Relaxed surfaces of ScHfAu4 (C2/m)

Miller indices refer to the conventional cell with roughly a = 9.3 Å, b = 3.5 Å, c = 7.1 Å, beta = 112.4°. A slab's termination, or an adsorbate's site, needn't be the most stable one. Unless it was free, the lattice is the bulk crystal's, which may come from another functional.

A (11-2) slab (20 Au, 5 Hf and 5 Sc atoms), relaxed in PBEsol:
30
Lattice="4.9917 0 0 -0.0181 8.6311 0 0 0 24.9818" pbc="T T F"
Au 0.01 2.878 7.515
Au 4.951 5.739 7.505
Sc 4.969 8.615 7.463
Au 2.481 1.453 7.559
Hf 2.48 4.314 7.56
Au 2.483 7.155 7.557
Au 3.774 0.703 10.013
Hf 1.238 2.151 9.959
Au 3.708 3.597 10.008
Au 1.248 5.013 10.02
Sc 3.737 6.472 9.961
Au 1.214 7.927 10.027
Hf 0.011 0.015 12.491
Au 2.483 1.458 12.475
Au 0.013 2.879 12.474
Sc 2.498 4.33 12.491
Au -0.009 5.782 12.507
Au 2.512 7.203 12.507
Au 3.781 0.734 14.955
Sc 1.258 2.189 15.021
Au 3.747 3.647 14.962
Au 1.288 5.064 14.974
Hf 3.758 6.509 15.023
Au 1.222 7.958 14.969
Au 2.512 1.506 17.425
Hf 2.516 4.347 17.422
Au 2.515 7.208 17.423
Sc 0.026 0.046 17.519
Au 0.045 2.921 17.477
Au -0.006 5.783 17.467

A (11-1) slab (20 Au, 5 Hf and 5 Sc atoms), relaxed in PBEsol with the first 12 atoms held:
30
Lattice="4.9917 0 0 -1.256 6.9427 0 0 0 29.9697" pbc="T T F"
Hf 0.011 1.8 12.144
Au 2.527 0.462 12.668
Au 3.755 6.071 13.182
Sc 1.26 4.715 13.692
Au 3.757 3.358 14.202
Au 1.249 2.025 14.716
Hf 3.765 0.686 15.24
Au 0.033 6.291 15.764
Au 2.517 4.957 16.278
Sc 0.022 3.601 16.788
Au 2.519 2.244 17.298
Au 0.011 0.911 17.812
Sc 3.683 6.758 7.649
Au 1.201 5.577 8.139
Au 3.703 4.214 8.531
Hf 1.246 2.95 9.068
Au 3.757 1.561 9.362
Au 1.254 0.309 10.09
Sc 2.514 5.834 10.603
Au 0.031 4.484 11.126
Au 2.511 3.114 11.584
Hf 1.277 6.536 18.364
Au 3.792 5.165 18.836
Au 1.276 3.84 19.33
Sc 3.746 2.476 19.962
Au 1.298 1.105 20.43
Au 2.525 6.779 20.93
Hf 0.059 5.409 21.323
Au 2.609 4.158 21.964
Au 0.076 2.86 22.281
